Relaxed surfaces of LaSi2 (P6/mmm)

Miller indices refer to the conventional cell with roughly a = 4.1 Å, c = 4.4 Å. A slab's termination, or an adsorbate's site, needn't be the most stable one. Unless it was free, the lattice is the bulk crystal's, which may come from another functional.

A (10-11) slab (4 La and 8 Si atoms), relaxed in RPBE:
12
Lattice="4.17 0 0 2.085 5.704 0 0 0 24.9579" pbc="T T F"
Si 2.085 1.001 7.871
La 4.17 3.336 8.407
Si 2.085 5.669 8.518
Si 2.085 4.439 10.652
La 2.085 1.096 11.112
Si 4.17 3.515 11.463
Si 4.17 2.165 13.495
La 2.085 4.584 13.846
Si 2.085 1.241 14.306
Si 2.085 0.011 16.44
La 4.17 2.344 16.551
Si 2.085 4.679 17.087

A (10-11) slab with H added as an adsorbate (1 H, 8 La and 16 Si atoms), relaxed in RPBE with the first 12 atoms held:
25
Lattice="2.085 5.704 0 -8.34 0 0 0 0 24.9579" pbc="T T F"
Si -6.255 1.001 6.621
Si -2.085 1.001 6.621
La -4.17 3.336 7.157
La 0 3.336 7.157
Si -6.255 5.669 7.268
Si -2.085 5.669 7.268
Si -6.255 4.439 9.402
Si -2.085 4.439 9.402
La -6.255 1.096 9.862
La -2.085 1.096 9.862
Si -4.17 3.515 10.213
Si 0 3.515 10.213
Si -4.151 2.089 12.215
Si 0.014 2.093 12.193
La -6.236 4.562 12.59
La -2.074 4.551 12.609
Si -2.063 1.249 13.057
Si -6.24 1.29 13.101
Si -0.023 5.558 15.037
Si -4.087 5.568 15.055
La -4.132 2.245 15.293
La 0.007 2.243 15.283
Si -2.05 4.611 15.856
Si -6.23 4.684 15.933
H -6.229 5.641 17.135

A (10-11) slab with H added as an adsorbate (1 H, 8 La and 16 Si atoms), relaxed in RPBE with the first 12 atoms held:
25
Lattice="2.085 5.704 0 -8.34 0 0 0 0 24.9579" pbc="T T F"
Si -6.255 1.001 6.621
Si -2.085 1.001 6.621
La -4.17 3.336 7.157
La 0 3.336 7.157
Si -6.255 5.669 7.268
Si -2.085 5.669 7.268
Si -6.255 4.439 9.402
Si -2.085 4.439 9.402
La -6.255 1.096 9.862
La -2.085 1.096 9.862
Si -4.17 3.515 10.213
Si 0 3.515 10.213
Si -4.147 2.122 12.229
Si -0.009 2.117 12.223
La -6.253 4.548 12.608
La -2.071 4.552 12.594
Si -6.25 1.237 13.061
Si -2.074 1.202 13.07
Si -4.162 5.515 15.047
Si 0.006 5.65 15.185
La -4.168 2.253 15.329
La 0.019 2.259 15.314
Si -2.054 4.584 15.829
Si -6.269 4.619 15.861
H -6.251 1.113 16.039

A (10-11) slab with H added as an adsorbate (1 H, 8 La and 16 Si atoms), relaxed in RPBE with the first 12 atoms held:
25
Lattice="2.085 5.704 0 -8.34 0 0 0 0 24.9579" pbc="T T F"
Si -6.255 1.001 6.621
Si -2.085 1.001 6.621
La -4.17 3.336 7.157
La 0 3.336 7.157
Si -6.255 5.669 7.268
Si -2.085 5.669 7.268
Si -6.255 4.439 9.402
Si -2.085 4.439 9.402
La -6.255 1.096 9.862
La -2.085 1.096 9.862
Si -4.17 3.515 10.213
Si 0 3.515 10.213
Si -4.159 2.112 12.221
Si 0.01 2.127 12.24
La -6.239 4.553 12.61
La -2.079 4.559 12.591
Si -2.07 1.183 13.046
Si -6.242 1.225 13.078
H -2.057 3.54 14.841
Si -4.168 5.674 15.198
Si 0.053 5.685 15.198
La -4.16 2.305 15.269
La 0.033 2.296 15.312
Si -6.228 4.645 15.858
Si -2.051 4.723 16.008
